Relaxed structures from a DFT study of these cases:
- a 2-atom Ir cluster on Pt(111)
- a single Ir adatom on Pt(111)
- a 3-atom Ir cluster on Pt(111)
- a 4-atom Ir cluster on Pt(111)
- a 5-atom Ir cluster on Pt(111)
- a 6-atom Ir cluster on Pt(111)

They can include metastable forms and reference structures, such as a clean host or a free molecule. Learned potentials proposed many of the starting structures, and made any amorphous part.

A slab (Ir5Pt64, net moment 11.4 μB), relaxed in r2SCAN+rVV10 with the first 32 atoms held:
69
Lattice="11.1036 0 0 5.5518 9.616 0 0 0 25.3" pbc="T T F"
Pt 1.388 0.801 2
Pt 4.164 0.801 2
Pt 6.94 0.801 2
Pt 9.716 0.801 2
Pt 2.776 3.205 2
Pt 5.552 3.205 2
Pt 8.328 3.205 2
Pt 11.104 3.205 2
Pt 4.164 5.609 2
Pt 6.94 5.609 2
Pt 9.716 5.609 2
Pt 12.492 5.609 2
Pt 5.552 8.013 2
Pt 8.328 8.013 2
Pt 11.104 8.013 2
Pt 13.879 8.013 2
Pt 2.776 1.603 4.266
Pt 5.552 1.603 4.266
Pt 8.328 1.603 4.266
Pt 11.104 1.603 4.266
Pt 4.164 4.007 4.266
Pt 6.94 4.007 4.266
Pt 9.716 4.007 4.266
Pt 12.492 4.007 4.266
Pt 5.552 6.411 4.266
Pt 8.328 6.411 4.266
Pt 11.104 6.411 4.266
Pt 13.879 6.411 4.266
Pt 6.94 8.815 4.266
Pt 9.716 8.815 4.266
Pt 12.492 8.815 4.266
Pt 15.267 8.815 4.266
Pt 4.168 2.404 6.542
Pt 6.939 2.443 6.508
Pt 9.709 2.404 6.541
Pt 12.49 2.409 6.517
Pt 2.789 4.811 6.501
Pt 5.562 4.799 6.544
Pt 8.314 4.799 6.543
Pt 11.089 4.811 6.501
Pt 4.199 7.204 6.528
Pt 9.679 7.204 6.527
Pt 12.491 7.204 6.526
Pt 5.556 9.606 6.536
Pt 8.321 9.606 6.536
Pt 11.08 9.602 6.503
Pt 13.901 9.601 6.504
Pt 6.939 7.236 6.581
Pt 6.937 0.832 8.569
Pt 1.384 0.823 8.816
Pt 4.05 0.923 8.783
Pt 9.822 0.922 8.782
Pt 2.749 3.259 8.826
Pt 11.119 3.26 8.825
Pt 12.487 5.52 8.808
Pt 4.184 5.583 8.834
Pt 9.686 5.585 8.834
Pt 11.092 7.856 8.76
Pt 13.885 7.854 8.762
Pt 6.935 5.646 8.862
Pt 5.547 3.319 8.962
Pt 8.324 3.32 8.961
Pt 5.584 7.996 8.988
Pt 8.29 7.997 8.988
Ir 5.671 1.494 10.788
Ir 8.202 1.496 10.788
Ir 9.935 8.945 10.772
Ir 12.489 8.906 10.754
Ir 15.042 8.946 10.773

A slab (Ir5Pt64, net moment 0.2 μB), relaxed in r2SCAN+rVV10 with the first 32 atoms held:
69
Lattice="11.1036 0 0 5.5518 9.616 0 0 0 25.3" pbc="T T F"
Pt 1.388 0.801 2
Pt 4.164 0.801 2
Pt 6.94 0.801 2
Pt 9.716 0.801 2
Pt 2.776 3.205 2
Pt 5.552 3.205 2
Pt 8.328 3.205 2
Pt 11.104 3.205 2
Pt 4.164 5.609 2
Pt 6.94 5.609 2
Pt 9.716 5.609 2
Pt 12.492 5.609 2
Pt 5.552 8.013 2
Pt 8.328 8.013 2
Pt 11.104 8.013 2
Pt 13.879 8.013 2
Pt 2.776 1.603 4.266
Pt 5.552 1.603 4.266
Pt 8.328 1.603 4.266
Pt 11.104 1.603 4.266
Pt 4.164 4.007 4.266
Pt 6.94 4.007 4.266
Pt 9.716 4.007 4.266
Pt 12.492 4.007 4.266
Pt 5.552 6.411 4.266
Pt 8.328 6.411 4.266
Pt 11.104 6.411 4.266
Pt 13.879 6.411 4.266
Pt 6.94 8.815 4.266
Pt 9.716 8.815 4.266
Pt 12.492 8.815 4.266
Pt 15.267 8.815 4.266
Pt 1.411 2.385 6.534
Pt 6.865 2.388 6.465
Pt 9.735 2.38 6.492
Pt 8.272 4.83 6.469
Pt 11.131 4.796 6.494
Pt 15.249 7.213 6.53
Pt 9.686 7.27 6.469
Pt 11.101 9.608 6.52
Pt 8.334 0.003 6.563
Pt 11.077 0.008 6.56
Pt 4.164 2.413 6.557
Pt 5.51 4.812 6.558
Pt 13.855 4.815 6.562
Pt 6.905 7.232 6.559
Pt 12.49 7.196 6.563
Pt 8.314 9.599 6.554
Pt 8.269 3.118 8.522
Pt 9.751 5.681 8.523
Pt 4.151 0.788 8.832
Pt 6.9 0.761 8.835
Pt 11.227 3.115 8.824
Pt 6.784 5.683 8.829
Pt 11.108 8.042 8.838
Pt 1.41 0.75 8.852
Pt 2.812 3.181 8.858
Pt 4.081 5.62 8.859
Pt 13.847 8.014 8.861
Pt 5.481 8.052 8.855
Pt 9.701 0.762 9.022
Pt 5.497 3.182 9.002
Pt 12.502 5.613 9.024
Pt 8.304 8.042 9.003
Ir 9.439 2.723 10.759
Ir 7.279 3.966 10.766
Ir 10.672 4.855 10.761
Ir 8.521 6.104 10.769
Ir 8.981 4.405 12.586

A slab (Ir5Pt64, net moment 3.3 μB), relaxed in RPBE with the first 32 atoms held:
69
Lattice="11.2939 0 0 5.6469 9.7808 0 0 0 25.7336" pbc="T T F"
Pt 1.412 0.815 2.034
Pt 4.235 0.815 2.034
Pt 7.059 0.815 2.034
Pt 9.883 0.815 2.034
Pt 2.824 3.26 2.034
Pt 5.647 3.26 2.034
Pt 8.471 3.26 2.034
Pt 11.294 3.26 2.034
Pt 4.235 5.705 2.034
Pt 7.059 5.705 2.034
Pt 9.883 5.705 2.034
Pt 12.706 5.705 2.034
Pt 5.647 8.15 2.034
Pt 8.471 8.15 2.034
Pt 11.294 8.15 2.034
Pt 14.117 8.15 2.034
Pt 2.824 1.631 4.339
Pt 5.647 1.631 4.339
Pt 8.471 1.631 4.339
Pt 11.294 1.631 4.339
Pt 4.235 4.076 4.339
Pt 7.059 4.076 4.339
Pt 9.883 4.076 4.339
Pt 12.706 4.076 4.339
Pt 5.647 6.521 4.339
Pt 8.471 6.521 4.339
Pt 11.294 6.521 4.339
Pt 14.117 6.521 4.339
Pt 7.059 8.966 4.339
Pt 9.883 8.966 4.339
Pt 12.706 8.966 4.339
Pt 15.529 8.966 4.339
Pt 12.705 2.448 6.619
Pt 7.058 2.483 6.622
Pt 2.839 4.892 6.602
Pt 5.661 4.882 6.648
Pt 8.455 4.882 6.648
Pt 11.277 4.892 6.602
Pt 4.271 7.329 6.638
Pt 9.845 7.329 6.638
Pt 12.705 7.328 6.637
Pt 5.65 9.769 6.648
Pt 8.466 9.769 6.648
Pt 11.27 9.766 6.614
Pt 14.14 9.766 6.614
Pt 4.242 2.443 6.652
Pt 9.874 2.443 6.652
Pt 7.058 7.364 6.696
Pt 7.057 0.835 8.707
Pt 4.113 0.943 8.945
Pt 10 0.943 8.943
Pt 12.704 5.609 8.937
Pt 11.282 7.973 8.915
Pt 14.126 7.973 8.915
Pt 1.41 0.837 8.951
Pt 2.797 3.317 8.957
Pt 11.315 3.317 8.957
Pt 4.263 5.674 8.969
Pt 7.056 5.749 9.004
Pt 9.85 5.675 8.969
Pt 5.643 3.378 9.121
Pt 8.47 3.379 9.121
Pt 5.676 8.138 9.159
Pt 8.439 8.138 9.161
Ir 12.705 9.06 10.909
Ir 5.783 1.519 10.953
Ir 8.332 1.519 10.953
Ir 10.139 9.111 10.958
Ir 15.27 9.111 10.957

A slab (Ir5Pt64), relaxed in PBEsol with the first 32 atoms held:
69
Lattice="11.0829 0 0 5.5415 9.5981 0 0 0 25.2529" pbc="T T F"
Pt 1.386 0.799 1.996
Pt 4.156 0.799 1.996
Pt 6.927 0.799 1.996
Pt 9.698 0.799 1.996
Pt 2.771 3.199 1.996
Pt 5.542 3.199 1.996
Pt 8.312 3.199 1.996
Pt 11.083 3.199 1.996
Pt 4.156 5.599 1.996
Pt 6.927 5.599 1.996
Pt 9.698 5.599 1.996
Pt 12.469 5.599 1.996
Pt 5.542 7.998 1.996
Pt 8.312 7.998 1.996
Pt 11.083 7.998 1.996
Pt 13.853 7.998 1.996
Pt 2.771 1.6 4.258
Pt 5.542 1.6 4.258
Pt 8.312 1.6 4.258
Pt 11.083 1.6 4.258
Pt 4.156 4 4.258
Pt 6.927 4 4.258
Pt 9.698 4 4.258
Pt 12.469 4 4.258
Pt 5.542 6.399 4.258
Pt 8.312 6.399 4.258
Pt 11.083 6.399 4.258
Pt 13.853 6.399 4.258
Pt 6.927 8.799 4.258
Pt 9.698 8.799 4.258
Pt 12.469 8.799 4.258
Pt 15.239 8.799 4.258
Pt 1.386 2.4 6.499
Pt 4.164 2.401 6.524
Pt 6.927 2.431 6.509
Pt 9.69 2.401 6.524
Pt 2.786 4.799 6.484
Pt 5.557 4.792 6.52
Pt 8.297 4.792 6.52
Pt 11.068 4.799 6.484
Pt 4.192 7.192 6.512
Pt 9.662 7.192 6.513
Pt 12.468 7.186 6.505
Pt 5.547 9.587 6.523
Pt 8.307 9.587 6.523
Pt 11.058 9.581 6.492
Pt 13.878 9.581 6.492
Pt 6.927 7.226 6.569
Pt 6.927 0.799 8.557
Pt 11.072 7.824 8.743
Pt 13.865 7.824 8.743
Pt 1.386 0.818 8.788
Pt 4.043 0.919 8.77
Pt 9.811 0.919 8.77
Pt 2.749 3.248 8.787
Pt 11.105 3.248 8.786
Pt 12.469 5.51 8.772
Pt 4.187 5.572 8.795
Pt 6.927 5.644 8.829
Pt 9.667 5.572 8.795
Pt 5.538 3.314 8.93
Pt 8.316 3.314 8.93
Pt 5.567 7.99 8.97
Pt 8.287 7.99 8.971
Ir 5.68 1.508 10.745
Ir 8.175 1.508 10.745
Ir 12.469 8.876 10.707
Ir 9.952 8.947 10.763
Ir 14.985 8.947 10.762

A slab (Ir5Pt64), relaxed in RPBE with the first 32 atoms held:
69
Lattice="11.2939 0 0 5.6469 9.7808 0 0 0 25.7336" pbc="T T F"
Pt 1.412 0.815 2.034
Pt 4.235 0.815 2.034
Pt 7.059 0.815 2.034
Pt 9.883 0.815 2.034
Pt 2.824 3.26 2.034
Pt 5.647 3.26 2.034
Pt 8.471 3.26 2.034
Pt 11.294 3.26 2.034
Pt 4.235 5.705 2.034
Pt 7.059 5.705 2.034
Pt 9.883 5.705 2.034
Pt 12.706 5.705 2.034
Pt 5.647 8.15 2.034
Pt 8.471 8.15 2.034
Pt 11.294 8.15 2.034
Pt 14.117 8.15 2.034
Pt 2.824 1.631 4.339
Pt 5.647 1.631 4.339
Pt 8.471 1.631 4.339
Pt 11.294 1.631 4.339
Pt 4.235 4.076 4.339
Pt 7.059 4.076 4.339
Pt 9.883 4.076 4.339
Pt 12.706 4.076 4.339
Pt 5.647 6.521 4.339
Pt 8.471 6.521 4.339
Pt 11.294 6.521 4.339
Pt 14.117 6.521 4.339
Pt 7.059 8.966 4.339
Pt 9.883 8.966 4.339
Pt 12.706 8.966 4.339
Pt 15.529 8.966 4.339
Pt 1.438 2.427 6.641
Pt 6.991 2.435 6.575
Pt 9.907 2.421 6.604
Pt 8.422 4.916 6.579
Pt 11.325 4.878 6.604
Pt 15.514 7.341 6.637
Pt 9.855 7.396 6.576
Pt 11.295 9.778 6.622
Pt 8.482 0.004 6.672
Pt 11.272 0.01 6.668
Pt 4.243 2.459 6.664
Pt 5.612 4.901 6.67
Pt 14.095 4.9 6.669
Pt 12.705 7.319 6.671
Pt 7.03 7.356 6.671
Pt 8.459 9.763 6.663
Pt 8.419 3.175 8.66
Pt 9.926 5.787 8.661
Pt 1.448 0.766 8.993
Pt 4.232 0.809 8.97
Pt 7.025 0.776 8.971
Pt 2.877 3.24 8.993
Pt 11.439 3.168 8.983
Pt 4.155 5.725 8.997
Pt 6.905 5.787 8.99
Pt 5.582 8.197 8.996
Pt 11.305 8.189 8.97
Pt 14.091 8.157 9.002
Pt 9.878 0.785 9.189
Pt 5.606 3.249 9.171
Pt 12.723 5.71 9.189
Pt 8.453 8.181 9.17
Ir 9.607 2.787 10.925
Ir 7.425 4.04 10.942
Ir 10.852 4.946 10.925
Ir 8.677 6.209 10.942
Ir 9.149 4.491 12.784

A slab (Ir5Pt64), relaxed in PBEsol with the first 32 atoms held:
69
Lattice="11.0829 0 0 5.5415 9.5981 0 0 0 25.2529" pbc="T T F"
Pt 1.386 0.799 1.996
Pt 4.156 0.799 1.996
Pt 6.927 0.799 1.996
Pt 9.698 0.799 1.996
Pt 2.771 3.199 1.996
Pt 5.542 3.199 1.996
Pt 8.312 3.199 1.996
Pt 11.083 3.199 1.996
Pt 4.156 5.599 1.996
Pt 6.927 5.599 1.996
Pt 9.698 5.599 1.996
Pt 12.469 5.599 1.996
Pt 5.542 7.998 1.996
Pt 8.312 7.998 1.996
Pt 11.083 7.998 1.996
Pt 13.853 7.998 1.996
Pt 2.771 1.6 4.258
Pt 5.542 1.6 4.258
Pt 8.312 1.6 4.258
Pt 11.083 1.6 4.258
Pt 4.156 4 4.258
Pt 6.927 4 4.258
Pt 9.698 4 4.258
Pt 12.469 4 4.258
Pt 5.542 6.399 4.258
Pt 8.312 6.399 4.258
Pt 11.083 6.399 4.258
Pt 13.853 6.399 4.258
Pt 6.927 8.799 4.258
Pt 9.698 8.799 4.258
Pt 12.469 8.799 4.258
Pt 15.239 8.799 4.258
Pt 8.325 0.005 6.547
Pt 11.065 0.009 6.542
Pt 1.413 2.382 6.514
Pt 4.166 2.413 6.536
Pt 6.865 2.389 6.457
Pt 9.726 2.376 6.48
Pt 5.511 4.809 6.543
Pt 8.269 4.825 6.452
Pt 11.117 4.786 6.48
Pt 13.836 4.81 6.542
Pt 6.904 7.221 6.543
Pt 12.468 7.185 6.546
Pt 15.227 7.206 6.513
Pt 9.676 7.259 6.457
Pt 8.305 9.583 6.536
Pt 11.087 9.597 6.503
Pt 8.271 3.133 8.504
Pt 9.734 5.668 8.505
Pt 1.421 0.762 8.817
Pt 4.159 0.798 8.796
Pt 6.904 0.773 8.803
Pt 11.219 3.119 8.804
Pt 2.821 3.186 8.815
Pt 4.092 5.62 8.82
Pt 6.794 5.674 8.814
Pt 5.49 8.041 8.821
Pt 11.093 8.031 8.802
Pt 13.835 8.007 8.824
Pt 9.7 0.771 8.995
Pt 5.505 3.191 8.98
Pt 12.493 5.608 8.993
Pt 8.301 8.034 8.978
Ir 9.436 2.726 10.725
Ir 7.278 3.965 10.745
Ir 10.668 4.86 10.725
Ir 8.515 6.112 10.745
Ir 8.984 4.411 12.55

A slab (Ir6Pt64, net moment 4.7 μB), relaxed in r2SCAN+rVV10 with the first 32 atoms held:
70
Lattice="11.1036 0 0 5.5518 9.616 0 0 0 25.3" pbc="T T F"
Pt 1.388 0.801 2
Pt 4.164 0.801 2
Pt 6.94 0.801 2
Pt 9.716 0.801 2
Pt 2.776 3.205 2
Pt 5.552 3.205 2
Pt 8.328 3.205 2
Pt 11.104 3.205 2
Pt 4.164 5.609 2
Pt 6.94 5.609 2
Pt 9.716 5.609 2
Pt 12.492 5.609 2
Pt 5.552 8.013 2
Pt 8.328 8.013 2
Pt 11.104 8.013 2
Pt 13.879 8.013 2
Pt 2.776 1.603 4.266
Pt 5.552 1.603 4.266
Pt 8.328 1.603 4.266
Pt 11.104 1.603 4.266
Pt 4.164 4.007 4.266
Pt 6.94 4.007 4.266
Pt 9.716 4.007 4.266
Pt 12.492 4.007 4.266
Pt 5.552 6.411 4.266
Pt 8.328 6.411 4.266
Pt 11.104 6.411 4.266
Pt 13.879 6.411 4.266
Pt 6.94 8.815 4.266
Pt 9.716 8.815 4.266
Pt 12.492 8.815 4.266
Pt 15.267 8.815 4.266
Pt -0.001 0.001 6.537
Pt 2.776 0.039 6.491
Pt 5.552 0.001 6.538
Pt 1.406 2.434 6.538
Pt 4.146 2.433 6.538
Pt 6.929 2.411 6.503
Pt 9.727 2.411 6.502
Pt 5.517 4.809 6.538
Pt 8.327 4.808 6.537
Pt 11.138 4.81 6.537
Pt 4.147 7.182 6.538
Pt 6.906 7.193 6.491
Pt 9.749 7.194 6.491
Pt 12.507 7.182 6.538
Pt 13.879 9.604 6.503
Pt 2.776 4.809 6.655
Pt 8.327 8.014 8.537
Pt 7.001 0.838 8.817
Pt 9.653 0.838 8.816
Pt 1.272 0.88 8.787
Pt 4.279 0.881 8.788
Pt 8.327 3.134 8.816
Pt 5.551 3.206 8.835
Pt 11.102 3.205 8.834
Pt 6.928 5.471 8.787
Pt 9.726 5.471 8.787
Pt 13.879 8.014 8.835
Pt 5.425 8.074 8.787
Pt 11.229 8.074 8.788
Pt 2.775 3.244 9.046
Pt 4.13 5.59 9.046
Pt 12.524 5.59 9.046
Ir 2.775 1.31 10.837
Ir 8.327 6.536 10.766
Ir 5.804 6.557 10.836
Ir 10.849 6.557 10.837
Ir 7.047 8.752 10.766
Ir 9.607 8.752 10.766

A slab (Ir6Pt64, net moment 8.9 μB), relaxed in r2SCAN+rVV10 with the first 32 atoms held:
70
Lattice="11.1036 0 0 5.5518 9.616 0 0 0 25.3" pbc="T T F"
Pt 1.388 0.801 2
Pt 4.164 0.801 2
Pt 6.94 0.801 2
Pt 9.716 0.801 2
Pt 2.776 3.205 2
Pt 5.552 3.205 2
Pt 8.328 3.205 2
Pt 11.104 3.205 2
Pt 4.164 5.609 2
Pt 6.94 5.609 2
Pt 9.716 5.609 2
Pt 12.492 5.609 2
Pt 5.552 8.013 2
Pt 8.328 8.013 2
Pt 11.104 8.013 2
Pt 13.879 8.013 2
Pt 2.776 1.603 4.266
Pt 5.552 1.603 4.266
Pt 8.328 1.603 4.266
Pt 11.104 1.603 4.266
Pt 4.164 4.007 4.266
Pt 6.94 4.007 4.266
Pt 9.716 4.007 4.266
Pt 12.492 4.007 4.266
Pt 5.552 6.411 4.266
Pt 8.328 6.411 4.266
Pt 11.104 6.411 4.266
Pt 13.879 6.411 4.266
Pt 6.94 8.815 4.266
Pt 9.716 8.815 4.266
Pt 12.492 8.815 4.266
Pt 15.267 8.815 4.266
Pt 1.451 2.343 6.488
Pt 6.885 2.373 6.496
Pt 9.711 2.369 6.485
Pt 8.295 4.823 6.485
Pt 11.135 4.827 6.463
Pt 4.165 7.213 6.529
Pt 9.694 7.297 6.488
Pt 0.009 0 6.559
Pt 5.559 0.013 6.554
Pt 4.178 2.405 6.554
Pt 5.542 4.814 6.559
Pt 13.875 4.811 6.552
Pt 6.944 7.221 6.559
Pt 12.492 7.208 6.552
Pt 8.296 9.598 6.641
Pt 13.879 9.606 6.559
Pt 8.352 3.22 8.583
Pt 11.207 3.207 8.57
Pt 9.769 5.699 8.57
Pt 5.553 8.015 8.837
Pt 9.757 0.67 8.874
Pt 4.143 0.79 8.867
Pt 6.888 0.762 8.944
Pt 2.813 3.196 8.853
Pt 5.491 3.181 8.944
Pt 4.133 5.611 8.85
Pt 6.846 5.712 8.874
Pt 13.865 7.987 8.85
Pt 11.113 8.052 8.853
Pt 12.556 5.648 8.983
Pt 1.417 0.795 9.102
Pt 8.336 8.043 9.102
Ir 10.813 4.641 10.669
Ir 8.405 1.798 10.758
Ir 7.148 3.977 10.758
Ir 10.891 2.105 10.857
Ir 8.656 5.977 10.857
Ir 9.17 3.692 12.202

A slab (Ir6Pt64), relaxed in RPBE with the first 32 atoms held:
70
Lattice="11.2939 0 0 5.6469 9.7808 0 0 0 25.7336" pbc="T T F"
Pt 1.412 0.815 2.034
Pt 4.235 0.815 2.034
Pt 7.059 0.815 2.034
Pt 9.883 0.815 2.034
Pt 2.824 3.26 2.034
Pt 5.647 3.26 2.034
Pt 8.471 3.26 2.034
Pt 11.294 3.26 2.034
Pt 4.235 5.705 2.034
Pt 7.059 5.705 2.034
Pt 9.883 5.705 2.034
Pt 12.706 5.705 2.034
Pt 5.647 8.15 2.034
Pt 8.471 8.15 2.034
Pt 11.294 8.15 2.034
Pt 14.117 8.15 2.034
Pt 2.824 1.631 4.339
Pt 5.647 1.631 4.339
Pt 8.471 1.631 4.339
Pt 11.294 1.631 4.339
Pt 4.235 4.076 4.339
Pt 7.059 4.076 4.339
Pt 9.883 4.076 4.339
Pt 12.706 4.076 4.339
Pt 5.647 6.521 4.339
Pt 8.471 6.521 4.339
Pt 11.294 6.521 4.339
Pt 14.117 6.521 4.339
Pt 7.059 8.966 4.339
Pt 9.883 8.966 4.339
Pt 12.706 8.966 4.339
Pt 15.529 8.966 4.339
Pt 0.003 -0.001 6.642
Pt 2.824 0.033 6.61
Pt 5.645 -0.001 6.642
Pt 1.435 2.473 6.645
Pt 4.212 2.473 6.645
Pt 7.044 2.454 6.599
Pt 9.897 2.454 6.599
Pt 5.612 4.898 6.645
Pt 8.471 4.894 6.642
Pt 11.329 4.898 6.645
Pt 4.224 7.303 6.645
Pt 7.031 7.32 6.61
Pt 9.911 7.32 6.61
Pt 12.718 7.303 6.645
Pt 14.118 9.765 6.599
Pt 2.824 4.891 6.779
Pt 8.471 8.151 8.698
Pt 1.282 0.904 8.946
Pt 4.366 0.904 8.946
Pt 7.124 0.854 8.934
Pt 9.818 0.854 8.934
Pt 8.471 3.186 8.934
Pt 7.048 5.55 8.946
Pt 9.894 5.55 8.946
Pt 5.506 8.22 8.945
Pt 11.436 8.22 8.946
Pt 5.638 3.266 8.96
Pt 11.303 3.266 8.96
Pt 14.118 8.141 8.96
Pt 2.824 3.292 9.216
Pt 4.209 5.691 9.216
Pt 12.733 5.691 9.216
Ir 8.471 6.647 10.93
Ir 7.168 8.904 10.931
Ir 9.774 8.904 10.931
Ir 2.824 1.296 11.031
Ir 5.937 6.689 11.031
Ir 11.004 6.689 11.031

A slab (Ir6Pt64), relaxed in PBEsol with the first 32 atoms held:
70
Lattice="11.0829 0 0 5.5415 9.5981 0 0 0 25.2529" pbc="T T F"
Pt 1.386 0.799 1.996
Pt 4.156 0.799 1.996
Pt 6.927 0.799 1.996
Pt 9.698 0.799 1.996
Pt 2.771 3.199 1.996
Pt 5.542 3.199 1.996
Pt 8.312 3.199 1.996
Pt 11.083 3.199 1.996
Pt 4.156 5.599 1.996
Pt 6.927 5.599 1.996
Pt 9.698 5.599 1.996
Pt 12.469 5.599 1.996
Pt 5.542 7.998 1.996
Pt 8.312 7.998 1.996
Pt 11.083 7.998 1.996
Pt 13.853 7.998 1.996
Pt 2.771 1.6 4.258
Pt 5.542 1.6 4.258
Pt 8.312 1.6 4.258
Pt 11.083 1.6 4.258
Pt 4.156 4 4.258
Pt 6.927 4 4.258
Pt 9.698 4 4.258
Pt 12.469 4 4.258
Pt 5.542 6.399 4.258
Pt 8.312 6.399 4.258
Pt 11.083 6.399 4.258
Pt 13.853 6.399 4.258
Pt 6.927 8.799 4.258
Pt 9.698 8.799 4.258
Pt 12.469 8.799 4.258
Pt 15.239 8.799 4.258
Pt 2.771 0.033 6.485
Pt 5.545 0.003 6.512
Pt 11.08 0.002 6.512
Pt 1.405 2.427 6.52
Pt 4.137 2.427 6.52
Pt 6.916 2.407 6.485
Pt 9.709 2.407 6.485
Pt 5.509 4.803 6.52
Pt 8.312 4.796 6.512
Pt 11.116 4.803 6.52
Pt 4.142 7.169 6.52
Pt 6.899 7.183 6.485
Pt 9.726 7.183 6.485
Pt 12.482 7.169 6.52
Pt 13.854 9.586 6.485
Pt 2.771 4.8 6.641
Pt 8.312 7.999 8.546
Pt 6.986 0.834 8.776
Pt 9.64 0.834 8.776
Pt 1.27 0.878 8.763
Pt 4.273 0.879 8.764
Pt 8.313 3.133 8.776
Pt 5.54 3.201 8.797
Pt 11.086 3.201 8.797
Pt 6.918 5.46 8.763
Pt 9.707 5.46 8.763
Pt 13.854 7.997 8.797
Pt 5.416 8.061 8.763
Pt 11.209 8.061 8.764
Pt 2.771 3.228 9.013
Pt 4.132 5.585 9.013
Pt 12.493 5.585 9.013
Ir 8.312 6.515 10.739
Ir 7.027 8.741 10.739
Ir 9.598 8.741 10.74
Ir 2.771 1.291 10.821
Ir 5.81 6.554 10.821
Ir 10.815 6.554 10.821

A slab (Ir6Pt64, net moment 2.7 μB), relaxed in RPBE with the first 32 atoms held:
70
Lattice="11.2939 0 0 5.6469 9.7808 0 0 0 25.7336" pbc="T T F"
Pt 1.412 0.815 2.034
Pt 4.235 0.815 2.034
Pt 7.059 0.815 2.034
Pt 9.883 0.815 2.034
Pt 2.824 3.26 2.034
Pt 5.647 3.26 2.034
Pt 8.471 3.26 2.034
Pt 11.294 3.26 2.034
Pt 4.235 5.705 2.034
Pt 7.059 5.705 2.034
Pt 9.883 5.705 2.034
Pt 12.706 5.705 2.034
Pt 5.647 8.15 2.034
Pt 8.471 8.15 2.034
Pt 11.294 8.15 2.034
Pt 14.117 8.15 2.034
Pt 2.824 1.631 4.339
Pt 5.647 1.631 4.339
Pt 8.471 1.631 4.339
Pt 11.294 1.631 4.339
Pt 4.235 4.076 4.339
Pt 7.059 4.076 4.339
Pt 9.883 4.076 4.339
Pt 12.706 4.076 4.339
Pt 5.647 6.521 4.339
Pt 8.471 6.521 4.339
Pt 11.294 6.521 4.339
Pt 14.117 6.521 4.339
Pt 7.059 8.966 4.339
Pt 9.883 8.966 4.339
Pt 12.706 8.966 4.339
Pt 15.529 8.966 4.339
Pt 1.478 2.384 6.593
Pt 7.006 2.416 6.605
Pt 9.874 2.411 6.599
Pt 8.436 4.901 6.599
Pt 11.322 4.907 6.571
Pt 15.527 7.335 6.632
Pt 9.862 7.425 6.593
Pt 0.007 0.005 6.666
Pt 5.66 0.019 6.664
Pt 4.257 2.447 6.664
Pt 5.637 4.896 6.672
Pt 14.107 4.892 6.66
Pt 7.066 7.34 6.666
Pt 12.701 7.327 6.66
Pt 14.117 9.77 6.672
Pt 8.439 9.763 6.755
Pt 8.486 3.27 8.727
Pt 11.414 3.258 8.705
Pt 9.94 5.812 8.705
Pt 9.916 0.663 9.043
Pt 4.218 0.806 9.013
Pt 2.874 3.242 8.992
Pt 4.184 5.704 8.989
Pt 6.944 5.811 9.043
Pt 5.643 8.149 8.96
Pt 14.09 8.108 8.989
Pt 11.302 8.205 8.992
Pt 7.016 0.772 9.122
Pt 5.588 3.245 9.121
Pt 12.747 5.73 9.156
Pt 1.436 0.807 9.259
Pt 8.475 8.176 9.259
Ir 10.924 4.678 10.831
Ir 8.567 1.854 10.929
Ir 7.3 4.047 10.929
Ir 11.074 2.145 11.026
Ir 8.806 6.073 11.026
Ir 9.307 3.744 12.442

A slab (Ir6Pt64), relaxed in PBEsol with the first 32 atoms held:
70
Lattice="11.0829 0 0 5.5415 9.5981 0 0 0 25.2529" pbc="T T F"
Pt 1.386 0.799 1.996
Pt 4.156 0.799 1.996
Pt 6.927 0.799 1.996
Pt 9.698 0.799 1.996
Pt 2.771 3.199 1.996
Pt 5.542 3.199 1.996
Pt 8.312 3.199 1.996
Pt 11.083 3.199 1.996
Pt 4.156 5.599 1.996
Pt 6.927 5.599 1.996
Pt 9.698 5.599 1.996
Pt 12.469 5.599 1.996
Pt 5.542 7.998 1.996
Pt 8.312 7.998 1.996
Pt 11.083 7.998 1.996
Pt 13.853 7.998 1.996
Pt 2.771 1.6 4.258
Pt 5.542 1.6 4.258
Pt 8.312 1.6 4.258
Pt 11.083 1.6 4.258
Pt 4.156 4 4.258
Pt 6.927 4 4.258
Pt 9.698 4 4.258
Pt 12.469 4 4.258
Pt 5.542 6.399 4.258
Pt 8.312 6.399 4.258
Pt 11.083 6.399 4.258
Pt 13.853 6.399 4.258
Pt 6.927 8.799 4.258
Pt 9.698 8.799 4.258
Pt 12.469 8.799 4.258
Pt 15.239 8.799 4.258
Pt 11.112 4.816 6.446
Pt 0.007 0.002 6.538
Pt 5.551 0.016 6.538
Pt 1.447 2.343 6.47
Pt 4.174 2.401 6.538
Pt 6.876 2.371 6.489
Pt 9.688 2.365 6.475
Pt 5.528 4.802 6.546
Pt 8.277 4.809 6.475
Pt 13.844 4.8 6.538
Pt 6.932 7.205 6.538
Pt 12.464 7.19 6.538
Pt 15.235 7.197 6.511
Pt 9.679 7.281 6.47
Pt 13.849 9.586 6.547
Pt 8.285 9.583 6.617
Pt 11.192 3.196 8.543
Pt 9.748 5.695 8.543
Pt 8.335 3.213 8.575
Pt 4.138 0.79 8.835
Pt 2.811 3.183 8.82
Pt 4.111 5.599 8.822
Pt 5.533 7.994 8.791
Pt 11.088 8.042 8.82
Pt 13.831 7.959 8.822
Pt 9.727 0.662 8.856
Pt 6.881 0.755 8.936
Pt 5.479 3.183 8.936
Pt 6.822 5.694 8.855
Pt 1.405 0.788 9.05
Pt 12.511 5.624 8.966
Pt 8.312 8.022 9.05
Ir 10.727 4.594 10.636
Ir 8.398 1.808 10.726
Ir 7.149 3.97 10.726
Ir 10.87 2.094 10.818
Ir 8.633 5.968 10.818
Ir 9.126 3.669 12.212
